Relaxed structures from a DFT study of the reaction CH3* + H* → CH4(g) (recombinative desorption) at two top atoms that surface each other across a trough (Si-CH3 and Si-H) on otherwise H-covered Si(110)

They can include metastable forms and reference structures, such as a clean host or a free molecule. Learned potentials proposed many of the starting structures, and made any amorphous part.

A slab (CH26Si60), relaxed in r2SCAN+rVV10 with the first 24 atoms held:
87
Lattice="11.5311 0 0 0 10.8716 0 0 0 25" pbc="T T F"
H 0 0.499 6
H 3.844 0.499 6
H 7.687 0.499 6
H 1.922 3.578 6
H 5.766 3.578 6
H 9.609 3.578 6
H 0 5.934 6
H 3.844 5.934 6
H 7.687 5.934 6
H 1.922 9.014 6
H 5.766 9.014 6
H 9.609 9.014 6
Si 0 1.359 7.217
Si 3.844 1.359 7.217
Si 7.687 1.359 7.217
Si 1.922 2.718 7.217
Si 5.766 2.718 7.217
Si 9.609 2.718 7.217
Si 0 6.795 7.217
Si 3.844 6.795 7.217
Si 7.687 6.795 7.217
Si 1.922 8.154 7.217
Si 5.766 8.154 7.217
Si 9.609 8.154 7.217
Si 0 -0.001 9.129
Si 3.845 0 9.129
Si 7.686 0 9.129
Si 1.923 4.078 9.128
Si 5.765 4.076 9.136
Si 9.608 4.078 9.128
Si 0 5.433 9.128
Si 3.844 5.434 9.13
Si 7.686 5.434 9.13
Si 1.922 9.514 9.129
Si 5.765 9.513 9.13
Si 9.608 9.514 9.129
Si -0.001 1.368 11.042
Si 3.846 1.362 11.046
Si 7.684 1.362 11.045
Si 1.924 2.721 11.047
Si 9.606 2.721 11.047
Si -0.001 6.791 11.046
Si 1.92 8.149 11.044
Si 5.765 8.148 11.046
Si 9.609 8.149 11.044
Si 5.765 2.723 11.065
Si 3.844 6.79 11.051
Si 7.686 6.79 11.051
Si -0.001 0.012 12.959
Si 1.922 4.077 12.97
Si 5.765 4.067 13.006
Si 9.607 4.077 12.97
Si -0.001 5.435 12.968
Si 3.846 5.434 12.976
Si 7.684 5.434 12.975
Si 1.915 9.52 12.953
Si 5.765 9.506 12.963
Si 9.614 9.52 12.953
Si 3.844 10.864 12.955
Si 7.686 10.864 12.954
Si 3.853 1.354 14.861
Si 7.677 1.354 14.861
Si 11.53 1.369 14.877
Si 1.929 2.7 14.874
Si 5.765 2.71 14.939
Si 9.6 2.7 14.874
Si -0.001 6.812 14.872
Si 3.827 6.824 14.872
Si 7.702 6.823 14.872
Si 5.765 8.147 14.882
Si 1.911 8.167 14.866
Si 9.618 8.167 14.866
H 3.834 0.482 16.077
H 7.696 0.482 16.077
H 11.53 0.488 16.085
H 1.937 3.573 16.09
H 9.591 3.573 16.09
H -0.001 5.947 16.092
H 3.784 5.968 16.097
H 7.745 5.966 16.096
H 1.909 9.04 16.08
H 5.765 9.027 16.091
H 9.619 9.04 16.08
H 5.763 4.764 16.394
C 5.765 3.69 16.566
H 4.881 3.443 17.157
H 6.651 3.445 17.155

A slab (H22Si60), relaxed in r2SCAN+rVV10 with the first 24 atoms held:
82
Lattice="11.5311 0 0 0 10.8716 0 0 0 25" pbc="T T F"
H 0 0.499 6
H 3.844 0.499 6
H 7.687 0.499 6
H 1.922 3.578 6
H 5.766 3.578 6
H 9.609 3.578 6
H 0 5.934 6
H 3.844 5.934 6
H 7.687 5.934 6
H 1.922 9.014 6
H 5.766 9.014 6
H 9.609 9.014 6
Si 0 1.359 7.217
Si 3.844 1.359 7.217
Si 7.687 1.359 7.217
Si 1.922 2.718 7.217
Si 5.766 2.718 7.217
Si 9.609 2.718 7.217
Si 0 6.795 7.217
Si 3.844 6.795 7.217
Si 7.687 6.795 7.217
Si 1.922 8.154 7.217
Si 5.766 8.154 7.217
Si 9.609 8.154 7.217
Si -0.001 -0.001 9.129
Si 1.921 4.075 9.131
Si 5.766 4.083 9.119
Si 9.61 4.076 9.133
Si -0.001 5.437 9.133
Si 3.843 5.432 9.12
Si 7.689 5.437 9.131
Si 1.92 9.515 9.132
Si 5.766 9.513 9.135
Si 9.61 9.514 9.129
Si 3.844 10.87 9.134
Si 7.689 10.869 9.132
Si 1.92 2.712 11.048
Si 5.772 2.711 11.027
Si 3.836 6.799 11.03
Si 7.689 6.802 11.047
Si 0.004 1.348 11.053
Si 3.846 1.357 11.058
Si 7.691 1.357 11.053
Si 9.615 2.713 11.052
Si 11.527 6.798 11.053
Si 1.92 8.156 11.053
Si 5.761 8.155 11.059
Si 9.606 8.163 11.052
Si 5.763 4.108 12.925
Si 3.84 5.427 12.941
Si 7.678 0.011 12.986
Si 1.919 4.071 12.962
Si 9.61 4.075 12.969
Si 0.001 5.438 12.972
Si 7.697 5.446 12.964
Si 1.929 9.49 12.994
Si 5.764 9.507 12.992
Si 9.607 9.518 12.981
Si 0.006 10.861 12.98
Si 3.844 10.866 12.983
Si 5.724 2.739 14.789
Si 3.831 1.399 14.894
Si 7.65 1.418 14.898
Si 11.518 1.365 14.883
Si 1.898 2.722 14.884
Si 9.602 2.719 14.887
Si 3.886 6.715 14.869
Si 0.014 6.796 14.889
Si 7.706 6.796 14.885
Si 1.979 8.08 14.903
Si 5.759 8.099 14.897
Si 9.624 8.144 14.885
H 3.881 0.536 16.112
H 7.614 0.546 16.11
H 11.523 0.496 16.1
H 1.9 3.601 16.092
H 9.624 3.599 16.095
H 7.713 5.904 16.085
H 11.514 5.909 16.092
H 1.987 8.964 16.108
H 5.737 8.972 16.11
H 9.619 9.02 16.097

A slab (H22Si60), relaxed in r2SCAN+rVV10 with the first 24 atoms held:
82
Lattice="11.5311 0 0 0 10.8716 0 0 0 25" pbc="T T F"
H 0 0.499 6
H 3.844 0.499 6
H 7.687 0.499 6
H 1.922 3.578 6
H 5.766 3.578 6
H 9.609 3.578 6
H 0 5.934 6
H 3.844 5.934 6
H 7.687 5.934 6
H 1.922 9.014 6
H 5.766 9.014 6
H 9.609 9.014 6
Si 0 1.359 7.217
Si 3.844 1.359 7.217
Si 7.687 1.359 7.217
Si 1.922 2.718 7.217
Si 5.766 2.718 7.217
Si 9.609 2.718 7.217
Si 0 6.795 7.217
Si 3.844 6.795 7.217
Si 7.687 6.795 7.217
Si 1.922 8.154 7.217
Si 5.766 8.154 7.217
Si 9.609 8.154 7.217
Si -0.001 -0.001 9.13
Si 3.844 0 9.135
Si 1.92 4.076 9.131
Si 5.767 4.081 9.12
Si 9.61 4.076 9.133
Si -0.001 5.437 9.133
Si 3.844 5.43 9.119
Si 7.689 5.437 9.131
Si 1.921 9.515 9.131
Si 5.766 9.514 9.133
Si 9.61 9.514 9.129
Si 7.689 10.87 9.132
Si 1.921 2.711 11.047
Si 5.774 2.714 11.03
Si 3.837 6.803 11.026
Si 7.689 6.801 11.048
Si 0.003 1.35 11.052
Si 3.848 1.358 11.059
Si 7.689 1.356 11.053
Si 9.613 2.715 11.053
Si 11.525 6.8 11.052
Si 1.918 8.156 11.053
Si 5.764 8.156 11.057
Si 9.605 8.165 11.054
Si 5.769 4.086 12.942
Si 3.845 5.403 12.923
Si 3.845 0.007 12.992
Si 7.68 0.024 12.995
Si 1.911 4.066 12.964
Si 9.607 4.075 12.972
Si 7.69 5.442 12.962
Si 11.529 5.438 12.968
Si 1.93 9.503 12.984
Si 5.765 9.52 12.981
Si 9.602 9.523 12.98
Si 0.002 10.867 12.981
Si 3.883 6.784 14.778
Si 3.852 1.416 14.896
Si 7.629 1.434 14.902
Si 11.516 1.37 14.885
Si 1.903 2.717 14.885
Si 9.595 2.716 14.889
Si 5.724 2.802 14.874
Si 0.005 6.794 14.887
Si 7.711 6.791 14.884
Si 1.955 8.098 14.898
Si 5.78 8.117 14.893
Si 9.622 8.148 14.883
H 3.872 0.543 16.108
H 11.522 0.494 16.097
H 7.621 0.55 16.107
H 1.896 3.61 16.084
H 9.625 3.604 16.092
H 7.707 5.912 16.093
H 11.517 5.915 16.096
H 1.996 8.969 16.111
H 5.725 8.979 16.111
H 9.616 9.017 16.1

A slab (H22Si60), relaxed in r2SCAN+rVV10 with the first 24 atoms held:
82
Lattice="11.5311 0 0 0 10.8716 0 0 0 25" pbc="T T F"
H 0 0.499 6
H 3.844 0.499 6
H 7.687 0.499 6
H 1.922 3.578 6
H 5.766 3.578 6
H 9.609 3.578 6
H 0 5.934 6
H 3.844 5.934 6
H 7.687 5.934 6
H 1.922 9.014 6
H 5.766 9.014 6
H 9.609 9.014 6
Si 0 1.359 7.217
Si 3.844 1.359 7.217
Si 7.687 1.359 7.217
Si 1.922 2.718 7.217
Si 5.766 2.718 7.217
Si 9.609 2.718 7.217
Si 0 6.795 7.217
Si 3.844 6.795 7.217
Si 7.687 6.795 7.217
Si 1.922 8.154 7.217
Si 5.766 8.154 7.217
Si 9.609 8.154 7.217
Si 3.844 0 9.134
Si 7.687 0 9.132
Si 1.923 4.077 9.13
Si 5.765 4.079 9.124
Si 9.609 4.079 9.129
Si 0.001 5.434 9.129
Si 3.844 5.434 9.125
Si 7.687 5.436 9.13
Si 1.922 9.512 9.132
Si 5.765 9.512 9.134
Si 9.609 9.514 9.13
Si 0 10.87 9.13
Si 0 1.359 11.047
Si 1.922 2.716 11.049
Si 5.766 2.719 11.042
Si 9.61 2.72 11.047
Si -0.001 6.793 11.048
Si 3.843 6.793 11.043
Si 7.687 6.797 11.049
Si 9.609 8.153 11.047
Si 3.845 1.358 11.057
Si 7.688 1.363 11.05
Si 1.921 8.15 11.051
Si 5.764 8.154 11.057
Si -0.001 0 12.967
Si 7.691 0.005 12.971
Si 1.919 4.073 12.969
Si 5.767 4.086 12.962
Si 9.61 4.076 12.968
Si 0 5.436 12.969
Si 3.841 5.429 12.965
Si 7.691 5.44 12.968
Si 1.919 9.507 12.972
Si 5.769 9.517 12.978
Si 9.611 9.512 12.967
Si 3.841 10.867 12.978
Si 5.76 2.688 14.822
Si 3.85 6.82 14.831
Si 3.839 1.376 14.891
Si 7.686 1.378 14.888
Si 11.529 1.365 14.879
Si 1.915 2.714 14.883
Si 9.611 2.714 14.882
Si -0.001 6.799 14.883
Si 7.694 6.799 14.883
Si 1.925 8.133 14.89
Si 5.769 8.136 14.891
Si 9.612 8.146 14.879
H 3.856 0.506 16.106
H 7.672 0.503 16.099
H 11.528 0.49 16.091
H 1.912 3.593 16.092
H 9.62 3.59 16.093
H 7.698 5.919 16.092
H 11.52 5.922 16.094
H 1.937 9.009 16.1
H 5.756 9.007 16.105
H 9.612 9.023 16.09
